Relaxed point defects in GeSb2Se4 (R-3m)

Each is one defect in a periodic cell, named by the atoms that it adds and removes. Nearby atoms may have rearranged, and its site needn't be the most stable one. Unless it was free, the lattice is the bulk crystal's, which may come from another functional.

One Se vacancy (Ge7Sb14Se27, charge +2), relaxed in r2SCAN+rVV10:
48
Lattice="-10.0223 3.4718 0 -2.0045 10.4155 0 -2.0045 -1.1573 -12.8939" pbc="T T T"
Ge -8.075 2.395 -12.872
Ge -5.957 5.748 -12.854
Ge -1.995 -1.147 -12.832
Se -10.009 3.491 -11.362
Se -4.005 6.937 -11.354
Se -3.988 0.002 -11.346
Se -6.01 3.49 -11.31
Se -12.017 6.687 -11.104
Se -7.759 7.035 -11.12
Se -10.264 10.59 -11.114
Sb -6.007 8.129 -9.472
Sb -5.996 1.173 -9.391
Sb -2.014 1.235 -9.403
Sb -8 4.652 -9.409
Sb -4.029 4.668 -9.398
Sb -11.957 11.581 -9.389
Sb -10.016 8.133 -9.339
Se -7.951 2.302 -7.883
Se -3.987 2.376 -7.88
Se -10.034 5.839 -7.878
Se -6.023 5.808 -7.904
Se -11.983 9.292 -7.864
Se -7.977 9.26 -7.89
Se -10.068 3.423 -5.067
Se -6.039 3.433 -5.01
Se -2.02 3.478 -5.025
Se -8.053 6.884 -5.018
Se -4.05 6.929 -5.037
Se -10.054 10.385 -5.006
Se -6.01 10.371 -5.029
Sb -4.032 4.606 -3.558
Sb -12.042 11.529 -3.556
Sb -2.031 1.107 -3.546
Sb -8.032 4.611 -3.546
Sb -10.03 8.059 -3.476
Sb -6.026 8.085 -3.471
Sb -8.037 11.52 -3.46
Se -3.98 2.305 -1.581
Se -9.99 5.785 -1.55
Se -6.053 5.786 -1.579
Se -2.006 5.776 -1.585
Se -8.009 9.277 -1.577
Se -4.068 9.309 -1.582
Se -10.024 12.633 -1.562
Ge -10.116 10.477 -0.16
Ge -5.889 10.456 -0.181
Ge -8.07 6.847 -0.144
Ge -2.053 3.436 -0.014

One Se vacancy (Ge7Sb14Se27, charge -2), relaxed in r2SCAN+rVV10:
48
Lattice="-10.0223 3.4718 0 -2.0045 10.4155 0 -2.0045 -1.1573 -12.8939" pbc="T T T"
Ge -5.995 5.818 -12.846
Ge -8.035 9.258 -12.781
Se -3.971 0.009 -11.424
Se -5.96 3.433 -11.394
Se -7.995 6.939 -11.449
Se -4.094 6.914 -11.423
Se -11.988 7.034 -11.45
Se -9.948 10.384 -11.399
Se -10.206 2.783 -10.578
Sb -5.756 8.084 -9.497
Sb -8.053 4.457 -9.441
Sb -9.956 8.183 -9.356
Sb -1.918 1.135 -9.29
Sb -6.009 1.249 -9.261
Sb -3.856 4.644 -9.347
Sb -3.201 8.967 -8.254
Se -5.918 5.851 -8.011
Se -9.874 5.782 -7.898
Se -11.927 9.192 -7.923
Se -7.978 9.304 -7.886
Se -7.862 2.404 -7.796
Se -4.014 2.416 -7.783
Se -5.97 10.38 -5.213
Se -10.121 3.447 -5.09
Se -6.02 3.433 -5.051
Se -2.002 3.452 -5.069
Se -8.005 6.896 -5.094
Se -4.037 6.939 -5.103
Se -10.029 10.411 -5.099
Sb -6.003 8.064 -3.674
Sb -1.993 1.11 -3.638
Sb -8.099 11.592 -3.638
Sb -10.048 8.031 -3.503
Sb -12.027 11.573 -3.465
Sb -7.989 4.629 -3.425
Sb -4.01 4.62 -3.435
Se -6.04 5.784 -1.755
Se -10.033 5.775 -1.712
Se -1.984 5.761 -1.704
Se -3.925 9.231 -1.669
Se -9.976 12.703 -1.734
Se -4.095 2.399 -1.575
Se -8.018 9.149 -1.557
Ge -7.99 7.07 -0.077
Ge -5.872 3.375 -0.027
Ge -1.959 3.494 0.001
Ge -9.915 10.362 0.001
Ge -2.135 10.365 -0.004

One Sb vacancy (Ge7Sb13Se28, charge -3), loosely relaxed in r2SCAN+rVV10:
48
Lattice="-10.0223 3.4718 0 -2.0045 10.4155 0 -2.0045 -1.1573 -12.8939" pbc="T T T"
Ge -2.011 -1.148 -12.851
Ge -8.01 2.306 -12.876
Ge -8.012 9.254 -12.861
Ge -3.958 2.197 -12.82
Ge -6.035 5.808 -12.841
Ge -9.961 5.888 -12.804
Ge -12.145 9.26 -12.81
Se -3.986 0.003 -11.359
Se -10.033 3.46 -11.356
Se -6.015 3.492 -11.361
Se -12.014 6.935 -11.406
Se -10 10.412 -11.362
Se -4.02 6.927 -11.343
Se -7.995 6.982 -11.344
Sb -6 1.048 -9.369
Sb -1.978 1.102 -9.352
Sb -7.868 4.706 -9.396
Sb -4.067 4.696 -9.369
Sb -12.117 11.68 -9.369
Sb -9.948 8.189 -9.343
Se -7.981 2.361 -7.953
Se -3.973 2.254 -7.896
Se -9.946 5.845 -7.899
Se -5.954 5.779 -7.948
Se -12.067 9.311 -7.891
Se -8.041 9.282 -7.942
Se -3.973 9.308 -7.943
Se -6.058 3.433 -5
Se -10.05 3.479 -5.019
Se -2.023 3.457 -5.016
Se -8.043 6.933 -5.001
Se -4.04 6.912 -5.015
Se -10.064 10.398 -4.992
Se -6.058 10.366 -5.032
Sb -1.995 1.131 -3.478
Sb -4.033 4.617 -3.465
Sb -10.035 8.088 -3.455
Sb -6.045 8.096 -3.452
Sb -8.021 11.554 -3.451
Sb -8.046 4.597 -3.44
Sb -12.05 11.53 -3.438
Se -4.034 2.31 -1.612
Se -10.034 5.754 -1.625
Se -6.005 5.767 -1.621
Se -2.024 5.822 -1.649
Se -8.005 9.236 -1.634
Se -4.01 9.259 -1.627
Se -10.039 12.729 -1.628

One Ge vacancy (Ge6Sb14Se28, charge -2), relaxed in r2SCAN+rVV10:
48
Lattice="-10.0223 3.4718 0 -2.0045 10.4155 0 -2.0045 -1.1573 -12.8939" pbc="T T T"
Ge -5.984 5.809 -12.887
Ge -7.965 9.265 -12.888
Se -4.02 0.022 -11.319
Se -9.994 3.482 -11.306
Se -6.004 3.476 -11.325
Se -12.016 6.937 -11.325
Se -4.006 6.9 -11.303
Se -7.997 6.963 -11.346
Se -10.023 10.418 -11.336
Sb -5.894 1.159 -9.507
Sb -8.062 4.586 -9.52
Sb -4.001 4.75 -9.487
Sb -5.989 8.099 -9.453
Sb -2.009 1.181 -9.436
Sb -10.004 8.126 -9.429
Sb -11.987 11.632 -9.441
Se -3.961 2.27 -7.906
Se -8.024 2.372 -7.923
Se -10.012 5.805 -7.927
Se -5.949 5.85 -7.918
Se -11.973 9.286 -7.906
Se -7.972 9.262 -7.913
Se -3.969 9.274 -7.91
Se -2.058 3.444 -4.987
Se -10.059 3.456 -4.988
Se -6.057 3.465 -4.98
Se -8.072 6.882 -4.983
Se -4.021 6.925 -4.968
Se -5.995 10.357 -4.973
Se -10.069 10.465 -4.984
Sb -2.047 1.105 -3.464
Sb -8.042 4.64 -3.462
Sb -12.025 11.555 -3.459
Sb -4.026 4.615 -3.449
Sb -10.027 7.99 -3.41
Sb -5.962 8.146 -3.38
Sb -8.135 11.573 -3.388
Se -4.003 2.309 -1.573
Se -10.024 5.831 -1.589
Se -6.021 5.771 -1.561
Se -2.002 5.782 -1.586
Se -4.033 9.244 -1.588
Se -8.026 9.254 -1.567
Se -10.005 12.702 -1.579
Ge -1.985 3.435 -0.013
Ge -6.052 3.476 -0.004
Ge -8.066 6.933 -0.021
Ge -10.03 10.458 0

One interstitial Se atom (Ge7Sb14Se29, charge -2), loosely relaxed in r2SCAN+rVV10:
50
Lattice="-10.0223 3.4718 0 -2.0045 10.4155 0 -2.0045 -1.1573 -12.8939" pbc="T T T"
Ge -6.017 5.739 -12.881
Ge -12.054 9.214 -12.778
Se -3.988 0.446 -11.882
Se -5.965 3.436 -11.462
Se -9.961 3.452 -11.422
Se -12.006 6.907 -11.428
Se -7.919 6.872 -11.369
Se -9.996 10.42 -11.42
Se -3.908 6.751 -11.31
Sb -3.955 4.606 -9.652
Se -5.929 9.023 -9.711
Sb -8.036 4.708 -9.6
Sb -9.999 8.028 -9.462
Sb -11.833 11.531 -9.474
Sb -2.18 0.622 -9.252
Sb -5.872 0.759 -9.217
Se -12.013 9.157 -8.053
Se -7.856 2.2 -8.026
Se -5.947 5.55 -7.956
Se -9.958 5.788 -8.036
Se -3.927 2.057 -7.84
Se -8.556 9.287 -7.481
Se -3.322 9.25 -7.46
Sb -5.901 8.132 -7.282
Se -5.955 3.419 -5.093
Se -1.963 3.514 -5.146
Se -9.88 3.669 -5.081
Se -3.945 6.865 -5.076
Se -8.03 7.026 -5.003
Se -5.973 10.374 -5.021
Se -10.129 10.489 -5.043
Sb -1.891 1.205 -3.61
Sb -3.983 4.65 -3.639
Sb -10.048 8.255 -3.59
Sb -12.022 11.619 -3.455
Sb -8.033 11.701 -3.451
Sb -7.992 4.676 -3.447
Sb -6.053 8.181 -3.396
Se -2.012 6.008 -1.811
Se -4.016 2.312 -1.727
Se -9.892 5.786 -1.726
Se -7.929 9.212 -1.684
Se -4.008 9.373 -1.65
Se -9.983 12.764 -1.713
Se -5.929 5.792 -1.598
Ge -0.111 0.308 -0.166
Ge -2.032 3.745 -0.162
Ge -5.919 10.588 -0.2
Ge -6.074 3.476 -0.006
Ge -7.814 6.987 -0.023

One interstitial Sb atom (Ge7Sb15Se28, charge +5), loosely relaxed in r2SCAN+rVV10:
50
Lattice="-10.0223 3.4718 0 -2.0045 10.4155 0 -2.0045 -1.1573 -12.8939" pbc="T T T"
Ge -11.938 2.314 -12.883
Se -8.025 6.985 -11.47
Se -3.913 -0.022 -11.4
Se -9.996 3.444 -11.386
Se -5.966 3.7 -11.36
Se -3.957 6.994 -11.379
Se -9.953 10.444 -11.34
Se -12.068 7.087 -11.173
Sb -5.886 1.369 -9.676
Sb -8.006 4.536 -9.612
Sb -9.989 8.397 -9.647
Sb -2.035 1.136 -9.455
Sb -3.803 4.656 -9.454
Sb -6.032 8.176 -9.547
Sb -12.037 11.632 -9.541
Se -7.826 2.317 -8.1
Se -7.865 9.645 -8.105
Se -3.924 2.376 -7.972
Se -4.05 9.203 -7.985
Se -11.843 9.343 -7.959
Se -6.473 6.042 -7.748
Se -10.031 4.714 -7.586
Sb -8.837 6.996 -7.128
Se -6.061 3.428 -5.065
Se -2.001 3.554 -5.034
Se -3.962 6.976 -5.028
Se -10.094 10.345 -4.97
Se -5.977 10.378 -5.041
Se -10.009 3.249 -4.938
Se -8.096 6.841 -4.657
Sb -4.029 4.634 -3.597
Sb -7.984 11.485 -3.556
Sb -1.973 1.184 -3.514
Sb -8.011 4.327 -3.402
Sb -5.858 8.211 -3.405
Sb -12.018 11.456 -3.414
Sb -10.149 8.132 -3.316
Se -3.974 2.311 -1.592
Se -10.074 5.767 -1.565
Se -5.99 5.827 -1.555
Se -7.983 9.263 -1.579
Se -4.026 9.325 -1.624
Se -9.944 12.662 -1.554
Se -2.081 5.725 -1.487
Ge -1.995 3.349 -0.18
Ge -5.994 3.608 -0.127
Ge -7.865 6.954 -0.129
Ge -6.008 10.434 -0.082
Ge -4.022 7.097 0
Ge -10.076 10.375 -0.037

One interstitial Sb atom (Ge7Sb15Se28, charge +3), relaxed in r2SCAN+rVV10:
50
Lattice="-10.0223 3.4718 0 -2.0045 10.4155 0 -2.0045 -1.1573 -12.8939" pbc="T T T"
Ge -11.997 2.396 -12.879
Ge -7.996 2.278 -12.838
Se -4.011 0.026 -11.397
Se -8.018 6.944 -11.383
Se -3.966 6.964 -11.373
Se -9.991 3.472 -11.327
Se -6.006 3.472 -11.327
Se -12.044 6.948 -11.295
Se -10.018 10.435 -11.318
Sb -6.011 8.121 -9.859
Sb -5.992 1.294 -9.493
Sb -8.114 4.618 -9.45
Sb -3.922 4.65 -9.474
Sb -11.938 11.531 -9.456
Sb -2.027 1.223 -9.407
Sb -10.029 8.076 -9.445
Se -6.017 5.832 -8.037
Se -7.97 9.312 -8.046
Se -3.967 9.266 -7.98
Se -7.976 2.344 -7.922
Se -3.978 2.367 -7.914
Se -10.041 5.796 -7.894
Se -11.967 9.264 -7.921
Sb -6.008 8.101 -6.45
Se -6.039 3.423 -4.989
Se -2.044 3.444 -4.979
Se -10 3.464 -5.007
Se -10.076 10.411 -4.978
Se -8.053 6.939 -4.918
Se -4.049 6.89 -4.857
Se -6.008 10.373 -4.862
Sb -7.994 4.569 -3.495
Sb -12.019 11.598 -3.455
Sb -1.907 1.169 -3.449
Sb -4.029 4.497 -3.41
Sb -10.111 8.143 -3.444
Sb -8.104 11.557 -3.426
Sb -6.017 8.088 -3.041
Se -4.014 2.319 -1.573
Se -10.05 5.789 -1.571
Se -2.004 5.77 -1.582
Se -10.003 12.731 -1.604
Se -6.009 5.765 -1.502
Se -8.055 9.24 -1.529
Se -4.002 9.261 -1.517
Ge -2.031 3.515 -0.062
Ge -8.047 6.869 -0.02
Ge -4.006 6.92 -0.001
Ge -10.026 10.42 -0.003
Ge -6.016 10.445 -0.003

One interstitial Ge atom (Ge8Sb14Se28, charge +4), loosely relaxed in r2SCAN+rVV10:
50
Lattice="-10.0223 3.4718 0 -2.0045 10.4155 0 -2.0045 -1.1573 -12.8939" pbc="T T T"
Se -8.005 6.95 -11.377
Se -3.975 0.029 -11.251
Se -10.022 3.491 -11.323
Se -4.029 6.976 -11.315
Se -10.002 10.433 -11.312
Se -6.009 3.422 -11.241
Se -12.035 7.017 -11.233
Sb -8.032 4.588 -9.58
Sb -3.831 4.594 -9.551
Sb -5.903 8.088 -9.603
Sb -2.126 1.054 -9.523
Sb -6.014 1.347 -9.494
Sb -10.04 8.25 -9.537
Sb -12.015 11.619 -9.386
Se -3.961 2.367 -7.978
Se -8.018 2.405 -7.932
Se -11.946 9.292 -7.937
Se -4.015 9.268 -7.939
Se -9.926 5.849 -7.842
Se -6.041 5.805 -7.845
Se -7.966 9.219 -7.789
Ge -7.978 6.957 -7.081
Se -10.04 3.422 -5.002
Se -6.056 3.397 -5.006
Se -2.086 3.501 -4.996
Se -4.022 6.955 -4.999
Se -10.091 10.417 -4.981
Se -6.02 10.38 -4.995
Se -8.028 6.872 -4.749
Sb -1.99 1.182 -3.51
Sb -4.069 4.584 -3.506
Sb -8.004 11.488 -3.519
Sb -12.068 11.563 -3.501
Sb -8.021 4.385 -3.402
Sb -5.865 8.14 -3.396
Sb -10.221 8.196 -3.384
Se -4.009 2.338 -1.55
Se -10.053 5.769 -1.551
Se -1.999 5.758 -1.569
Se -6.034 5.79 -1.529
Se -8.034 9.265 -1.515
Se -4.033 9.281 -1.545
Se -10.024 12.716 -1.547
Ge -1.995 3.404 -0.171
Ge -6.028 3.492 -0.071
Ge -7.923 6.875 -0.061
Ge -9.943 3.476 -0.039
Ge -4.086 7.091 -0.002
Ge -9.952 10.351 -0.044
Ge -6.12 10.428 -0.016

One interstitial Ge atom (Ge8Sb14Se28, charge +2), loosely relaxed in r2SCAN+rVV10:
50
Lattice="-10.0223 3.4718 0 -2.0045 10.4155 0 -2.0045 -1.1573 -12.8939" pbc="T T T"
Ge -8.002 2.29 -12.86
Ge -12 2.366 -12.885
Ge -6.014 5.767 -12.893
Se -4.022 0.04 -11.385
Se -8.031 6.934 -11.377
Se -3.961 6.958 -11.364
Se -9.987 3.476 -11.316
Se -5.997 3.475 -11.317
Se -12.046 6.94 -11.302
Se -10.02 10.433 -11.306
Sb -6.003 8.122 -9.77
Sb -5.994 1.265 -9.487
Sb -3.935 4.653 -9.468
Sb -11.953 11.549 -9.452
Sb -2.021 1.215 -9.407
Sb -8.083 4.621 -9.449
Sb -10.028 8.086 -9.444
Se -6.011 5.894 -8.005
Se -4.03 9.237 -7.961
Se -7.934 9.28 -8.011
Se -7.978 2.341 -7.903
Se -3.978 2.361 -7.904
Se -10.029 5.788 -7.881
Se -11.966 9.271 -7.907
Ge -6.008 8.101 -6.447
Se -6.038 3.428 -4.998
Se -2.043 3.449 -4.997
Se -10.011 3.471 -5.018
Se -10.078 10.406 -4.993
Se -4.09 6.926 -4.886
Se -7.994 6.967 -4.937
Se -6.014 10.312 -4.895
Sb -1.935 1.171 -3.45
Sb -7.997 4.579 -3.499
Sb -12.022 11.592 -3.456
Sb -4.026 4.525 -3.416
Sb -10.095 8.128 -3.447
Sb -8.09 11.553 -3.435
Sb -6.025 8.083 -3.13
Se -4.024 2.315 -1.585
Se -10.052 5.783 -1.58
Se -2.003 5.773 -1.594
Se -10.002 12.738 -1.6
Se -5.998 5.748 -1.515
Se -8.059 9.245 -1.539
Se -3.991 9.271 -1.523
Ge -2.022 3.499 -0.04
Ge -8.043 6.895 -0.013
Ge -10.023 10.42 -0.004
Ge -6.012 10.441 -0.003

One interstitial Ge atom (Ge8Sb14Se28, charge +3, atomic moments summing to 0.6 μB), relaxed in r2SCAN+rVV10:
50
Lattice="-10.0223 3.4718 0 -2.0045 10.4155 0 -2.0045 -1.1573 -12.8939" pbc="T T T"
Ge -6.052 5.879 -12.889
Se -8.013 6.941 -11.376
Se -3.995 0.019 -11.301
Se -10.014 3.484 -11.33
Se -6.016 3.456 -11.274
Se -12.041 6.987 -11.287
Se -4.008 6.978 -11.318
Se -10.009 10.439 -11.314
Sb -8.021 4.586 -9.591
Sb -5.912 8.106 -9.604
Sb -10.054 8.225 -9.55
Sb -2.088 1.097 -9.493
Sb -6.009 1.302 -9.488
Sb -3.86 4.595 -9.537
Sb -12.014 11.617 -9.397
Se -3.961 2.369 -7.965
Se -7.993 2.383 -7.944
Se -9.979 5.803 -7.894
Se -5.987 5.801 -7.917
Se -11.964 9.283 -7.944
Se -7.986 9.279 -7.883
Se -4.024 9.277 -7.941
Ge -7.984 6.956 -7.06
Se -10.031 3.438 -5.006
Se -6.065 3.413 -5.001
Se -2.07 3.496 -4.995
Se -4.035 6.954 -4.992
Se -10.083 10.393 -4.987
Se -6.032 10.378 -4.992
Se -8.022 6.895 -4.676
Sb -1.996 1.176 -3.514
Sb -4.061 4.592 -3.505
Sb -8.011 11.496 -3.511
Sb -12.053 11.556 -3.512
Sb -8.021 4.409 -3.367
Sb -10.193 8.175 -3.34
Sb -5.874 8.153 -3.346
Se -4.017 2.324 -1.565
Se -10.06 5.784 -1.552
Se -2.022 5.773 -1.561
Se -6.036 5.782 -1.528
Se -8.031 9.26 -1.532
Se -4.001 9.289 -1.537
Se -10.023 12.708 -1.536
Ge -2.013 3.412 -0.131
Ge -6.02 3.483 -0.051
Ge -9.98 3.481 -0.024
Ge -7.952 6.897 -0.03
Ge -9.961 10.356 -0.025
Ge -6.064 10.44 -0.002

Se in place of one Sb atom (Ge7Sb13Se29, charge +1), relaxed in r2SCAN+rVV10:
49
Lattice="-10.0223 3.4718 0 -2.0045 10.4155 0 -2.0045 -1.1573 -12.8939" pbc="T T T"
Ge -8.018 2.318 -12.876
Ge -10.027 5.764 -12.893
Ge -6.015 5.783 -12.881
Ge -8.004 9.26 -12.888
Se -4.015 -0.027 -11.278
Se -10.021 3.483 -11.318
Se -6.003 3.461 -11.317
Se -12.012 6.948 -11.289
Se -7.978 6.98 -11.281
Se -4.077 7.005 -11.279
Se -10.031 10.427 -11.299
Se -5.943 8.145 -9.528
Sb -5.974 1.204 -9.432
Sb -2.004 1.194 -9.446
Sb -8.004 4.662 -9.41
Sb -3.984 4.693 -9.442
Sb -9.957 8.101 -9.438
Sb -12.005 11.566 -9.447
Se -5.991 5.959 -7.972
Se -7.791 9.2 -8.015
Se -4.159 9.19 -7.981
Se -8.021 2.328 -7.883
Se -3.987 2.391 -7.902
Se -10.009 5.784 -7.882
Se -11.986 9.288 -7.903
Se -10.095 3.408 -5.022
Se -6.045 3.458 -5.022
Se -2.035 3.453 -4.987
Se -8.059 6.908 -5.001
Se -4.063 6.907 -4.986
Se -10.039 10.368 -5.008
Se -6.044 10.405 -4.998
Sb -2.037 1.12 -3.462
Sb -8.041 4.594 -3.498
Sb -10.036 8.06 -3.462
Sb -6.016 8.055 -3.472
Sb -12.043 11.548 -3.474
Sb -8.037 11.547 -3.478
Sb -4.026 4.583 -3.449
Se -4.005 2.304 -1.559
Se -6.045 5.788 -1.571
Se -4.024 9.243 -1.574
Se -10.041 12.717 -1.56
Se -10.02 5.795 -1.549
Se -2.02 5.756 -1.543
Se -8.055 9.281 -1.529
Ge -10.002 3.466 -0.002
Ge -2.002 3.486 -0.007
Ge -9.969 10.413 -0.018

Se in place of one Ge atom (Ge6Sb14Se29, charge +2), loosely relaxed in r2SCAN+rVV10:
49
Lattice="-10.0223 3.4718 0 -2.0045 10.4155 0 -2.0045 -1.1573 -12.8939" pbc="T T T"
Ge -9.996 5.813 -12.891
Ge -12.033 9.238 -12.882
Se -3.93 -0.022 -11.373
Se -10.012 3.477 -11.324
Se -6.037 3.467 -11.338
Se -8.009 6.929 -11.303
Se -3.99 6.936 -11.332
Se -12.03 6.968 -11.315
Se -10.011 10.42 -11.318
Sb -6.002 1.168 -9.454
Sb -1.975 1.208 -9.389
Sb -3.993 4.645 -9.428
Sb -7.993 4.665 -9.449
Sb -10.009 8.133 -9.44
Sb -5.993 8.143 -9.413
Sb -12.033 11.571 -9.437
Se -7.937 2.275 -7.929
Se -3.987 2.374 -7.88
Se -9.96 5.805 -7.887
Se -6.025 5.802 -7.905
Se -12.05 9.267 -7.9
Se -7.977 9.297 -7.889
Se -3.98 9.301 -7.872
Se -10.061 3.422 -5.024
Se -6.05 3.433 -5.007
Se -1.978 3.464 -4.998
Se -8.016 6.925 -4.988
Se -4.062 6.918 -5.011
Se -10.042 10.349 -5.019
Se -6.092 10.45 -4.968
Sb -2 1.155 -3.474
Sb -8.039 4.588 -3.482
Sb -4.02 4.597 -3.472
Sb -10.041 8.085 -3.49
Sb -12.063 11.52 -3.511
Sb -8.027 11.569 -3.459
Sb -6.041 8.069 -3.444
Se -4.021 2.303 -1.586
Se -10.024 5.792 -1.577
Se -6.017 5.798 -1.596
Se -2.003 5.765 -1.591
Se -7.988 9.251 -1.571
Se -4.009 9.253 -1.589
Se -10.098 12.757 -1.527
Se -10.003 3.5 0
Ge -5.997 3.467 -0.002
Ge -2.016 3.501 -0.007
Ge -4.02 6.932 -0.02
Ge -6.029 10.413 -0.025

Sb in place of one Se atom (Ge7Sb15Se27, charge -1), loosely relaxed in r2SCAN+rVV10:
49
Lattice="-10.0223 3.4718 0 -2.0045 10.4155 0 -2.0045 -1.1573 -12.8939" pbc="T T T"
Ge -8.069 2.317 -12.891
Ge -9.971 5.778 -12.879
Ge -12.058 9.223 -12.868
Ge -8.042 9.283 -12.866
Se -4.012 -0.003 -11.359
Se -10.017 3.465 -11.353
Se -8.051 6.922 -11.399
Se -3.99 6.941 -11.359
Se -12.047 6.995 -11.383
Se -9.96 10.388 -11.392
Se -6.009 3.486 -11.329
Sb -6.006 1.177 -9.501
Sb -3.978 4.648 -9.514
Sb -7.999 4.667 -9.496
Sb -10 8.126 -9.485
Sb -1.987 1.149 -9.27
Sb -5.97 8.135 -9.307
Sb -12.033 11.62 -9.268
Se -7.947 2.366 -7.91
Se -4.002 2.369 -7.917
Se -9.974 5.841 -7.895
Se -6.003 5.785 -7.926
Se -11.968 9.24 -7.91
Se -8.016 9.274 -7.92
Sb -3.997 9.267 -7.527
Se -2.066 3.434 -5.006
Se -10.003 3.476 -4.997
Se -6.044 3.455 -5.008
Se -8.042 6.921 -5.008
Se -4.024 6.888 -5.018
Se -10.046 10.385 -5.028
Se -6.098 10.405 -4.994
Sb -2.023 1.152 -3.451
Sb -4.024 4.578 -3.465
Sb -10.029 8.089 -3.472
Sb -6.056 8.075 -3.465
Sb -8.053 11.544 -3.462
Sb -12.051 11.551 -3.478
Sb -8.008 4.602 -3.44
Se -4.013 2.299 -1.622
Se -10.066 5.77 -1.609
Se -6.02 5.776 -1.585
Se -2.011 5.787 -1.609
Se -8.021 9.226 -1.641
Se -3.979 9.231 -1.616
Se -10.036 12.766 -1.601
Ge -1.976 3.437 -0.011
Ge -3.979 6.992 -0.018
Ge -2.004 10.408 -0.012

Sb in place of one Ge atom (Ge6Sb15Se28, charge +1), loosely relaxed in r2SCAN+rVV10:
49
Lattice="-10.0223 3.4718 0 -2.0045 10.4155 0 -2.0045 -1.1573 -12.8939" pbc="T T T"
Ge -4.044 2.356 -12.891
Se -4.027 0.02 -11.297
Se -9.983 3.495 -11.299
Se -6.005 3.47 -11.319
Se -8.009 6.942 -11.315
Se -3.995 6.91 -11.298
Se -12.026 6.952 -11.316
Se -10.008 10.421 -11.314
Sb -6.025 1.196 -9.392
Sb -1.98 1.19 -9.405
Sb -3.98 4.627 -9.39
Sb -7.981 4.683 -9.384
Sb -10.007 8.131 -9.441
Sb -6.001 8.127 -9.398
Sb -12.01 11.592 -9.407
Se -7.999 2.34 -7.873
Se -3.97 2.326 -7.87
Se -9.979 5.812 -7.882
Se -5.98 5.816 -7.868
Se -11.999 9.276 -7.884
Se -7.988 9.288 -7.876
Se -3.978 9.288 -7.876
Se -10.061 3.442 -5.027
Se -6.035 3.446 -5.026
Se -2.023 3.456 -5.017
Se -8.052 6.917 -5.028
Se -4.043 6.915 -5.02
Se -10.054 10.401 -5.037
Se -6.031 10.387 -5.033
Sb -2.02 1.144 -3.499
Sb -8.035 4.599 -3.492
Sb -4.024 4.594 -3.47
Sb -10.053 8.105 -3.518
Sb -6.054 8.055 -3.512
Sb -12.05 11.541 -3.498
Sb -8.005 11.542 -3.519
Se -4.019 2.305 -1.586
Se -10.021 5.815 -1.613
Se -6.015 5.787 -1.586
Se -2.004 5.781 -1.587
Se -4.041 9.231 -1.608
Se -8.019 9.252 -1.587
Se -10 12.713 -1.6
Sb -10.02 3.475 -0.007
Ge -5.97 3.472 -0.006
Ge -4.025 6.914 -0.001
Ge -7.99 6.979 -0.005
Ge -10.011 10.377 -0.001
Ge -6.064 10.412 -0.014

Ge in place of one Se atom (Ge8Sb14Se27, charge -2), loosely relaxed in r2SCAN+rVV10:
49
Lattice="-10.0223 3.4718 0 -2.0045 10.4155 0 -2.0045 -1.1573 -12.8939" pbc="T T T"
Ge -8.084 2.307 -12.876
Ge -9.951 5.778 -12.86
Ge -12.064 9.207 -12.844
Ge -8.045 9.3 -12.848
Se -4.036 0.009 -11.388
Se -9.996 3.466 -11.37
Se -8.041 6.941 -11.408
Se -3.992 6.924 -11.379
Se -12.049 6.983 -11.386
Se -9.971 10.384 -11.398
Se -6.011 3.486 -11.335
Sb -6.018 1.184 -9.494
Sb -3.958 4.632 -9.511
Sb -7.983 4.686 -9.493
Sb -10 8.122 -9.464
Sb -5.861 8.185 -9.196
Sb -12.133 11.684 -9.176
Sb -1.987 1.022 -9.146
Se -4.025 2.349 -7.909
Se -7.952 2.399 -7.912
Se -9.963 5.83 -7.885
Se -5.975 5.792 -7.923
Se -11.985 9.227 -7.906
Se -8.019 9.291 -7.906
Ge -3.984 9.262 -7.497
Se -2.066 3.435 -5.023
Se -10.036 3.457 -5.032
Se -6.044 3.461 -5.025
Se -8.048 6.925 -5.018
Se -4.028 6.919 -5.048
Se -10.05 10.381 -5.043
Se -6.079 10.396 -5.03
Sb -2.026 1.15 -3.473
Sb -8.021 4.59 -3.458
Sb -4.024 4.593 -3.48
Sb -10.024 8.096 -3.466
Sb -6.057 8.075 -3.477
Sb -8.032 11.534 -3.478
Sb -12.06 11.553 -3.498
Se -4.014 2.299 -1.658
Se -8.02 9.226 -1.678
Se -10.063 5.763 -1.622
Se -6.039 5.771 -1.611
Se -2.015 5.794 -1.627
Se -3.977 9.229 -1.63
Se -10.038 12.773 -1.62
Ge -1.963 3.419 -0.001
Ge -3.97 7.008 -0.005
Ge -12.026 13.877 -0.026

Ge in place of one Se atom (Ge8Sb14Se27, charge -1, atomic moments summing to 0.6 μB), loosely relaxed in r2SCAN+rVV10:
49
Lattice="-10.0223 3.4718 0 -2.0045 10.4155 0 -2.0045 -1.1573 -12.8939" pbc="T T T"
Ge -8.105 2.333 -12.891
Ge -9.947 5.78 -12.876
Ge -8.037 9.314 -12.856
Ge -12.076 9.203 -12.838
Se -4.046 0.016 -11.389
Se -9.986 3.487 -11.374
Se -3.998 6.91 -11.386
Se -12.044 6.961 -11.362
Se -8.014 6.958 -11.386
Se -9.98 10.391 -11.369
Se -5.999 3.483 -11.318
Sb -6.002 1.169 -9.524
Sb -3.968 4.643 -9.537
Sb -8.005 4.675 -9.533
Sb -9.996 8.122 -9.486
Sb -2 1.059 -9.089
Sb -5.888 8.155 -9.123
Sb -12.089 11.664 -9.143
Se -7.961 2.375 -7.923
Se -4.011 2.371 -7.908
Se -9.995 5.829 -7.892
Se -6 5.774 -7.915
Se -11.963 9.268 -7.909
Se -8.008 9.255 -7.904
Ge -3.965 9.253 -7.503
Se -10.051 3.458 -5.054
Se -4.04 6.961 -5.054
Se -6.038 3.45 -5.03
Se -2.07 3.446 -5.024
Se -8.048 6.913 -5.016
Se -10.046 10.37 -5.035
Se -6.06 10.379 -5.036
Sb -2.019 1.152 -3.494
Sb -8.016 4.594 -3.467
Sb -4.022 4.59 -3.481
Sb -10.024 8.099 -3.475
Sb -6.059 8.086 -3.48
Sb -8.038 11.53 -3.484
Sb -12.07 11.558 -3.499
Se -4.008 2.31 -1.659
Se -8.032 9.245 -1.672
Se -10.041 5.749 -1.608
Se -6.062 5.758 -1.611
Se -2.027 5.796 -1.63
Se -3.982 9.239 -1.624
Se -10.025 12.756 -1.611
Ge -2.012 10.408 -0.057
Ge -1.965 3.409 0
Ge -3.941 7.005 -0.003
